Relaxed structures from a DFT study of the etch step (*Ge)2(*GeBr)GeBr + HBr(g) → (*Ge)2GeBr2 + *GeHBr (HBr breaking the Ge-Ge dimer bond) on Ge(100)-(2×1), with one Br on each dimer atom

They can include metastable forms, forms that only their symmetry keeps from distorting, and reference structures, such as a clean host or a free molecule. Many lattices were held, and may come from another functional. Learned potentials proposed many of the starting structures, and made any amorphous part.

A slab (9 Br, 56 Ge and 17 H atoms), relaxed in r2SCAN+rVV10 with the first 32 atoms held:
82
Lattice="11.3135 0 0 0 11.3135 0 0 0 27.5" pbc="T T F"
H 3.677 0.849 6.007
H 9.331 0.846 6
H 4.808 1.98 6.007
H 10.467 1.982 6
H 0.846 3.674 6
H 6.505 3.677 6.007
H 1.982 4.811 6
H 7.637 4.808 6.007
H 3.674 6.503 6
H 9.334 6.505 6.007
H 4.811 7.639 6
H 10.465 7.637 6.007
H 0.849 9.334 6.007
H 6.503 9.331 6
H 1.98 10.465 6.007
H 7.639 10.467 6
Ge 2.828 0 6.937
Ge 8.485 0 6.937
Ge 0 2.828 6.937
Ge 5.657 2.828 6.937
Ge 2.828 5.657 6.937
Ge 8.485 5.657 6.937
Ge 0 8.485 6.937
Ge 5.657 8.485 6.937
Ge 1.414 1.414 8.352
Ge 7.071 1.414 8.352
Ge 4.243 4.243 8.352
Ge 9.899 4.243 8.352
Ge 1.414 7.071 8.352
Ge 7.071 7.071 8.352
Ge 4.243 9.899 8.352
Ge 9.899 9.899 8.352
Ge 11.293 0.02 9.762
Ge 2.81 2.846 9.764
Ge 8.502 2.811 9.765
Ge 0.02 5.636 9.761
Ge 5.635 5.677 9.762
Ge 2.846 8.467 9.764
Ge 8.466 8.503 9.764
Ge 5.677 11.292 9.762
Ge 4.243 1.411 11.104
Ge 7.065 4.242 11.105
Ge 9.898 7.066 11.103
Ge 1.412 9.899 11.105
Ge 9.896 1.413 11.251
Ge 1.413 4.24 11.252
Ge 4.24 7.069 11.253
Ge 7.069 9.897 11.253
Ge 5.657 2.823 12.484
Ge 8.482 5.654 12.481
Ge 11.312 8.481 12.482
Ge 2.829 11.311 12.483
Ge 11.312 2.825 12.71
Ge 2.827 5.654 12.712
Ge 5.655 8.482 12.712
Ge 8.485 11.31 12.71
Ge 1.475 1.349 14.027
Ge 7.007 1.469 14.03
Ge 4.305 4.177 14.028
Ge 9.838 4.304 14.027
Ge 7.131 7.006 14.028
Ge 1.35 7.129 14.029
Ge 9.962 9.836 14.026
Ge 4.18 9.959 14.03
Ge 5.132 0.52 15.292
Ge 3.347 2.305 15.284
Ge 7.965 3.345 15.28
Ge 6.183 5.127 15.282
Ge 10.786 6.18 15.288
Ge 9.004 7.964 15.282
Ge 2.307 9.001 15.285
Ge 0.524 10.788 15.286
Br 11.299 0.01 17.462
Br 8.499 2.833 17.466
Br 2.799 2.862 17.452
Br 5.664 5.649 17.47
Br 11.289 5.66 17.477
Br 2.854 8.452 17.455
Br 8.465 8.485 17.461
Br 5.669 11.31 17.47
H 8.176 5.423 19.062
Br 8.447 5.724 20.427

A slab (9 Br, 56 Ge and 17 H atoms), relaxed in r2SCAN+rVV10 with the first 32 atoms held:
82
Lattice="11.3135 0 0 0 11.3135 0 0 0 27.5" pbc="T T F"
H 3.677 0.849 6.007
H 9.331 0.846 6
H 4.808 1.98 6.007
H 10.467 1.982 6
H 0.846 3.674 6
H 6.505 3.677 6.007
H 1.982 4.811 6
H 7.637 4.808 6.007
H 3.674 6.503 6
H 9.334 6.505 6.007
H 4.811 7.639 6
H 10.465 7.637 6.007
H 0.849 9.334 6.007
H 6.503 9.331 6
H 1.98 10.465 6.007
H 7.639 10.467 6
Ge 2.828 0 6.937
Ge 8.485 0 6.937
Ge 0 2.828 6.937
Ge 5.657 2.828 6.937
Ge 2.828 5.657 6.937
Ge 8.485 5.657 6.937
Ge 0 8.485 6.937
Ge 5.657 8.485 6.937
Ge 1.414 1.414 8.352
Ge 7.071 1.414 8.352
Ge 4.243 4.243 8.352
Ge 9.899 4.243 8.352
Ge 1.414 7.071 8.352
Ge 7.071 7.071 8.352
Ge 4.243 9.899 8.352
Ge 9.899 9.899 8.352
Ge 5.668 11.303 9.75
Ge 11.297 0.017 9.759
Ge 8.507 2.811 9.764
Ge 2.819 2.851 9.765
Ge 0.01 5.65 9.764
Ge 5.635 5.678 9.773
Ge 2.851 8.463 9.768
Ge 8.464 8.484 9.763
Ge 4.256 1.422 11.115
Ge 7.075 4.24 11.114
Ge 9.874 7.049 11.139
Ge 1.415 9.898 11.103
Ge 9.905 1.415 11.244
Ge 1.449 4.289 11.231
Ge 7.034 9.872 11.207
Ge 4.237 7.067 11.274
Ge 5.697 2.816 12.509
Ge 0.008 8.468 12.477
Ge 2.841 11.311 12.475
Ge 0.046 2.868 12.643
Ge 8.456 5.627 12.554
Ge 8.468 11.25 12.623
Ge 5.628 8.505 12.728
Ge 2.84 5.672 12.772
Ge 7.017 1.344 13.97
Ge 1.5 1.408 13.956
Ge 9.923 4.29 14.022
Ge 9.933 9.832 13.963
Ge 4.347 4.15 14.06
Ge 7.123 7.058 14.066
Ge 1.349 7.183 14.092
Ge 4.121 9.955 14.08
Ge 8.239 3.006 15.216
H 7.121 4.091 15.215
Ge 0.419 10.935 15.169
Ge 5.128 0.492 15.297
Ge 3.365 2.296 15.298
Ge 10.789 6.187 15.319
Ge 9.022 7.999 15.308
Ge 2.147 9.157 15.351
Ge 5.734 5.627 15.494
Br 3.908 6.806 16.347
Br 11.223 0.41 17.266
Br 8.483 2.428 17.414
Br 2.929 2.915 17.474
Br 11.285 5.588 17.488
Br 8.605 8.723 17.455
Br 5.594 11.186 17.466
Br 6.727 5.405 17.588
Br 2.162 9.061 17.684

A slab (9 Br, 56 Ge and 17 H atoms), relaxed in r2SCAN+rVV10 with the first 32 atoms held:
82
Lattice="11.3135 0 0 0 11.3135 0 0 0 27.5" pbc="T T F"
H 3.677 0.849 6.007
H 9.331 0.846 6
H 4.808 1.98 6.007
H 10.467 1.982 6
H 0.846 3.674 6
H 6.505 3.677 6.007
H 1.982 4.811 6
H 7.637 4.808 6.007
H 3.674 6.503 6
H 9.334 6.505 6.007
H 4.811 7.639 6
H 10.465 7.637 6.007
H 0.849 9.334 6.007
H 6.503 9.331 6
H 1.98 10.465 6.007
H 7.639 10.467 6
Ge 2.828 0 6.937
Ge 8.485 0 6.937
Ge 0 2.828 6.937
Ge 5.657 2.828 6.937
Ge 2.828 5.657 6.937
Ge 8.485 5.657 6.937
Ge 0 8.485 6.937
Ge 5.657 8.485 6.937
Ge 1.414 1.414 8.352
Ge 7.071 1.414 8.352
Ge 4.243 4.243 8.352
Ge 9.899 4.243 8.352
Ge 1.414 7.071 8.352
Ge 7.071 7.071 8.352
Ge 4.243 9.899 8.352
Ge 9.899 9.899 8.352
Ge 11.294 0.02 9.763
Ge 2.81 2.848 9.764
Ge 8.505 2.808 9.764
Ge 0.02 5.637 9.76
Ge 5.636 5.677 9.761
Ge 2.846 8.467 9.763
Ge 8.465 8.504 9.764
Ge 5.676 11.294 9.761
Ge 4.244 1.415 11.102
Ge 7.07 4.243 11.1
Ge 9.899 7.069 11.1
Ge 1.413 9.899 11.104
Ge 9.9 1.414 11.252
Ge 1.414 4.245 11.251
Ge 4.243 7.073 11.251
Ge 7.07 9.9 11.251
Ge 2.827 0.003 12.481
Ge 5.655 2.831 12.48
Ge 8.484 5.656 12.478
Ge 11.311 8.484 12.479
Ge 8.485 0 12.71
Ge 11.312 2.832 12.71
Ge 2.824 5.663 12.709
Ge 5.655 8.489 12.708
Ge 1.472 1.355 14.026
Ge 7.009 1.48 14.025
Ge 4.302 4.187 14.022
Ge 9.832 4.305 14.028
Ge 7.132 7.013 14.022
Ge 1.347 7.136 14.029
Ge 9.961 9.836 14.025
Ge 4.179 9.963 14.027
Ge 5.131 0.528 15.278
Ge 3.348 2.312 15.277
Ge 7.953 3.356 15.283
Ge 6.174 5.142 15.278
Ge 10.787 6.179 15.287
Ge 9.003 7.965 15.283
Ge 2.305 9.009 15.285
Ge 0.52 10.793 15.284
Br 8.447 8.52 17.45
Br 5.653 0.021 17.47
Br 11.295 0.028 17.456
Br 2.835 2.846 17.465
Br 8.464 2.822 17.464
Br 0.009 5.635 17.461
Br 5.648 5.657 17.458
Br 2.857 8.457 17.453
H 5.456 2.566 19.071
Br 5.705 2.874 20.439

A slab (9 Br, 56 Ge and 17 H atoms), relaxed in r2SCAN+rVV10 with the first 32 atoms held:
82
Lattice="11.3135 0 0 0 11.3135 0 0 0 27.5" pbc="T T F"
H 3.677 0.849 6.007
H 9.331 0.846 6
H 4.808 1.98 6.007
H 10.467 1.982 6
H 0.846 3.674 6
H 6.505 3.677 6.007
H 1.982 4.811 6
H 7.637 4.808 6.007
H 3.674 6.503 6
H 9.334 6.505 6.007
H 4.811 7.639 6
H 10.465 7.637 6.007
H 0.849 9.334 6.007
H 6.503 9.331 6
H 1.98 10.465 6.007
H 7.639 10.467 6
Ge 2.828 0 6.937
Ge 8.485 0 6.937
Ge 0 2.828 6.937
Ge 5.657 2.828 6.937
Ge 2.828 5.657 6.937
Ge 8.485 5.657 6.937
Ge 0 8.485 6.937
Ge 5.657 8.485 6.937
Ge 1.414 1.414 8.352
Ge 7.071 1.414 8.352
Ge 4.243 4.243 8.352
Ge 9.899 4.243 8.352
Ge 1.414 7.071 8.352
Ge 7.071 7.071 8.352
Ge 4.243 9.899 8.352
Ge 9.899 9.899 8.352
Ge 11.293 0.021 9.762
Ge 2.81 2.847 9.764
Ge 8.502 2.812 9.764
Ge 0.022 5.635 9.762
Ge 5.636 5.677 9.762
Ge 2.847 8.467 9.764
Ge 8.469 8.502 9.765
Ge 5.678 11.293 9.761
Ge 4.247 1.415 11.102
Ge 7.071 4.247 11.106
Ge 9.904 7.068 11.106
Ge 1.415 9.902 11.104
Ge 9.899 1.416 11.252
Ge 1.416 4.243 11.254
Ge 4.243 7.071 11.252
Ge 7.071 9.899 11.252
Ge 2.833 0.003 12.48
Ge 5.66 2.829 12.483
Ge 8.488 5.657 12.486
Ge 0.003 8.485 12.482
Ge 8.487 0.001 12.71
Ge 0.001 2.829 12.712
Ge 2.831 5.657 12.712
Ge 5.658 8.485 12.711
Ge 1.481 1.355 14.025
Ge 7.014 1.479 14.03
Ge 4.308 4.183 14.029
Ge 9.843 4.309 14.034
Ge 7.136 7.012 14.029
Ge 1.356 7.136 14.029
Ge 9.966 9.84 14.026
Ge 4.185 9.965 14.027
Ge 5.139 0.524 15.286
Ge 3.355 2.308 15.285
Ge 7.964 3.356 15.286
Ge 6.181 5.139 15.287
Ge 10.796 6.185 15.291
Ge 9.009 7.97 15.285
Ge 2.311 9.011 15.285
Ge 0.526 10.796 15.281
Br 5.671 0.01 17.47
Br 11.297 0.031 17.452
Br 2.839 2.846 17.465
Br 8.48 2.824 17.473
Br 0.014 5.652 17.469
Br 5.651 5.656 17.469
Br 2.859 8.475 17.457
Br 8.463 8.512 17.457
H 5.936 3.014 19.063
Br 5.629 2.879 20.447

A slab (9 Br, 56 Ge and 17 H atoms), relaxed in r2SCAN+rVV10 with the first 32 atoms held:
82
Lattice="11.3135 0 0 0 11.3135 0 0 0 27.5" pbc="T T F"
H 3.677 0.849 6.007
H 9.331 0.846 6
H 4.808 1.98 6.007
H 10.467 1.982 6
H 0.846 3.674 6
H 6.505 3.677 6.007
H 1.982 4.811 6
H 7.637 4.808 6.007
H 3.674 6.503 6
H 9.334 6.505 6.007
H 4.811 7.639 6
H 10.465 7.637 6.007
H 0.849 9.334 6.007
H 6.503 9.331 6
H 1.98 10.465 6.007
H 7.639 10.467 6
Ge 2.828 0 6.937
Ge 8.485 0 6.937
Ge 0 2.828 6.937
Ge 5.657 2.828 6.937
Ge 2.828 5.657 6.937
Ge 8.485 5.657 6.937
Ge 0 8.485 6.937
Ge 5.657 8.485 6.937
Ge 1.414 1.414 8.352
Ge 7.071 1.414 8.352
Ge 4.243 4.243 8.352
Ge 9.899 4.243 8.352
Ge 1.414 7.071 8.352
Ge 7.071 7.071 8.352
Ge 4.243 9.899 8.352
Ge 9.899 9.899 8.352
Ge 11.296 0.019 9.759
Ge 8.506 2.812 9.765
Ge 2.819 2.853 9.764
Ge 0.01 5.65 9.763
Ge 5.633 5.68 9.772
Ge 2.851 8.463 9.768
Ge 8.464 8.484 9.762
Ge 5.667 11.302 9.752
Ge 4.254 1.424 11.113
Ge 7.074 4.245 11.112
Ge 9.877 7.051 11.137
Ge 1.413 9.898 11.101
Ge 9.904 1.417 11.245
Ge 1.448 4.29 11.232
Ge 7.036 9.87 11.21
Ge 4.239 7.071 11.274
Ge 2.837 0 12.473
Ge 5.695 2.821 12.505
Ge 8.456 5.632 12.55
Ge 0.006 8.471 12.478
Ge 0.043 2.871 12.644
Ge 8.468 11.25 12.623
Ge 5.631 8.501 12.736
Ge 2.84 5.676 12.771
Ge 7.014 1.346 13.964
Ge 1.497 1.414 13.958
Ge 9.921 4.297 14.019
Ge 9.934 9.836 13.966
Ge 4.345 4.153 14.059
Ge 7.129 7.054 14.073
Ge 1.349 7.186 14.091
Ge 4.121 9.958 14.076
Ge 8.246 3.002 15.209
H 7.122 4.082 15.216
Ge 0.42 10.939 15.172
Ge 5.126 0.497 15.295
Ge 3.361 2.3 15.301
Ge 10.791 6.191 15.317
Ge 9.025 8 15.311
Ge 2.15 9.163 15.346
Ge 5.738 5.616 15.495
Br 3.952 6.86 16.336
Br 11.223 0.379 17.28
Br 8.521 2.425 17.404
Br 2.913 2.915 17.476
Br 11.285 5.587 17.485
Br 8.592 8.692 17.464
Br 5.611 11.194 17.461
Br 6.689 5.347 17.6
Br 2.179 9.067 17.681

A slab (9 Br, 56 Ge and 17 H atoms), relaxed in r2SCAN+rVV10 with the first 32 atoms held:
82
Lattice="11.3135 0 0 0 11.3135 0 0 0 27.5" pbc="T T F"
H 3.677 0.848 6.007
H 9.331 0.846 6
H 4.808 1.98 6.007
H 10.467 1.982 6
H 0.846 3.674 6
H 6.505 3.677 6.007
H 1.982 4.811 6
H 7.637 4.808 6.007
H 3.674 6.503 6
H 9.334 6.505 6.007
H 4.811 7.639 6
H 10.465 7.637 6.007
H 0.848 9.334 6.007
H 6.503 9.331 6
H 1.98 10.465 6.007
H 7.639 10.467 6
Ge 2.828 0 6.937
Ge 8.485 0 6.937
Ge 0 2.828 6.937
Ge 5.657 2.828 6.937
Ge 2.828 5.657 6.937
Ge 8.485 5.657 6.937
Ge 0 8.485 6.937
Ge 5.657 8.485 6.937
Ge 1.414 1.414 8.352
Ge 7.071 1.414 8.352
Ge 4.243 4.243 8.352
Ge 9.899 4.243 8.352
Ge 1.414 7.071 8.352
Ge 7.071 7.071 8.352
Ge 4.243 9.899 8.352
Ge 9.899 9.899 8.352
Ge 11.295 0.016 9.76
Ge 2.828 2.846 9.764
Ge 8.5 2.807 9.765
Ge 0.013 5.646 9.752
Ge 5.636 5.679 9.772
Ge 2.852 8.463 9.769
Ge 8.461 8.494 9.765
Ge 5.663 11.311 9.771
Ge 7.068 4.239 11.115
Ge 9.894 7.062 11.115
Ge 1.418 9.902 11.105
Ge 4.263 1.447 11.154
Ge 9.897 1.408 11.245
Ge 1.436 4.269 11.209
Ge 7.028 9.867 11.231
Ge 4.251 7.079 11.274
Ge 8.504 5.612 12.501
Ge -0.001 8.481 12.48
Ge 2.85 11.299 12.488
Ge 0.059 2.838 12.632
Ge 5.674 2.882 12.573
Ge 8.448 11.268 12.648
Ge 2.81 5.68 12.717
Ge 5.651 8.474 12.773
Ge 1.494 1.381 13.969
Ge 7.011 1.393 14.012
Ge 9.958 4.287 13.974
Ge 9.918 9.83 13.981
Ge 4.257 4.237 14.105
Ge 7.191 6.974 14.054
Ge 1.359 7.175 14.061
Ge 4.136 9.952 14.109
Ge 8.281 3.065 15.215
H 7.198 4.183 15.242
Ge 0.417 10.892 15.192
Ge 5.121 0.528 15.322
Ge 3.324 2.311 15.315
Ge 10.822 6.168 15.291
Ge 9.044 7.954 15.309
Ge 2.155 9.116 15.352
Ge 5.705 5.66 15.532
Br 4.817 7.653 16.402
Br 11.082 0.16 17.316
Br 8.769 2.67 17.412
Br 5.663 0.01 17.502
Br 2.651 2.736 17.475
Br 0.031 5.564 17.451
Br 8.513 8.433 17.497
Br 5.929 4.676 17.623
Br 2.066 8.829 17.661
